Relaxed crystal structures

ZnZr6N3 (P21/m), relaxed in r2SCAN:
{"group": "P2_1/m", "cell": {"a": 10.064, "b": 3.253, "c": 10.307, "beta": 108.64}, "sites": [["Zn", "2e", 0.1139, 0.25, 0.3657], ["Zr", "2e", 0.0431, 0.25, 0.8757], ["Zr", "2e", 0.261, 0.25, 0.1676], ["Zr", "2e", 0.4462, 0.25, 0.7325], ["Zr", "2e", 0.6395, 0.25, 0.5503], ["Zr", "2e", 0.6576, 0.25, 0.0553], ["Zr", "2e", 0.8451, 0.25, 0.3604], ["N", "2e", 0.2349, 0.25, 0.7846], ["N", "2e", 0.4531, 0.25, 0.3573], ["N", "2e", 0.8562, 0.25, 0.976]]}

Zr2ZnC (Cmcm), relaxed in r2SCAN:
{"group": "Cmcm", "cell": {"a": 3.313, "b": 17.274, "c": 4.574}, "sites": [["Zr", "4c", 0, 0.1057, 0.25], ["Zr", "4c", 0, 0.2901, 0.25], ["Zn", "4c", 0, 0.4596, 0.25], ["C", "4c", 0, 0.6959, 0.25]]}

Zr3Tc2Zn (P4/mmm), relaxed in r2SCAN:
{"group": "P4/mmm", "cell": {"a": 3.32, "c": 9.808}, "sites": [["Zr", "1a", 0, 0, 0], ["Zr", "2g", 0, 0, 0.3248], ["Tc", "2h", 0.5, 0.5, 0.1703], ["Zn", "1d", 0.5, 0.5, 0.5]]}

Zr3Co2Zn (P4/mmm), relaxed in r2SCAN:
{"group": "P4/mmm", "cell": {"a": 3.229, "c": 9.874}, "sites": [["Zr", "1a", 0, 0, 0], ["Zr", "2g", 0, 0, 0.324], ["Co", "2h", 0.5, 0.5, 0.1646], ["Zn", "1d", 0.5, 0.5, 0.5]]}

Zr3Tc2Zn (P-3m1), relaxed in r2SCAN:
{"group": "P-3m1", "cell": {"a": 4.652, "c": 5.729}, "sites": [["Zn", "1a", 0, 0, 0], ["Tc", "2d", "1/3", "2/3", 0.326], ["Zr", "1b", 0, 0, 0.5], ["Zr", "2d", "1/3", "2/3", 0.8229]]}
